Relaxed structures: P-3m1 ZrS2(0001) on P-3m1 SnS2(0001)

1 cell of ZrS2(0001) on 1 of SnS2(0001), with [1-210] along [11-20]; the film is strained by −0.4% and −0.4% in the plane and +0.4% along its normal. The learned potential PET-MAD placed the film on the substrate, for up to three pairs of terminations. DFT then relaxed up to 6 Å on each side of the interface, with the rest of the substrate held and the rest of the film rigid, and the same atoms of each slab alone.

The interface (16 S, 4 Sn and 4 Zr atoms), relaxed in r2SCAN+rVV10:
24
Lattice="3.6639 0 0 -1.832 3.1731 0 0 0 57.6" pbc="T T F"
S 1.834 1.06 6.759
Sn 0.002 0.003 8.223
S 0 2.118 9.686
S 1.832 1.058 12.684
Sn 0 0 14.147
S 0 2.115 15.611
S 1.832 1.058 18.612
Sn 0 0 20.075
S 0 2.115 21.539
S 1.84 1.085 24.538
Sn 0.009 0.029 26
S 0.006 2.145 27.46
S 1.835 1.119 30.439
Zr 0 0.057 31.885
S 0.002 2.179 33.325
S 1.84 1.151 36.262
Zr 0.009 0.093 37.709
S 0.009 2.209 39.156
S 1.84 1.151 42.144
Zr 0.009 0.093 43.591
S 0.009 2.209 45.038
S 1.844 1.149 47.956
Zr 0.017 0.084 49.396
S 0.014 2.204 50.841

The strained slab of P-3m1 ZrS2(0001) alone (8 S and 4 Zr atoms), relaxed in r2SCAN+rVV10:
12
Lattice="3.6639 0 0 -1.832 3.1731 0 0 0 33.6" pbc="T T F"
S 1.839 1.144 6.603
Zr 0.006 0.081 8.05
S 0.006 2.204 9.492
S 1.84 1.151 12.417
Zr 0.009 0.093 13.864
S 0.009 2.209 15.311
S 1.84 1.151 18.3
Zr 0.009 0.093 19.747
S 0.009 2.209 21.194
S 1.844 1.149 24.112
Zr 0.017 0.084 25.552
S 0.014 2.204 26.997
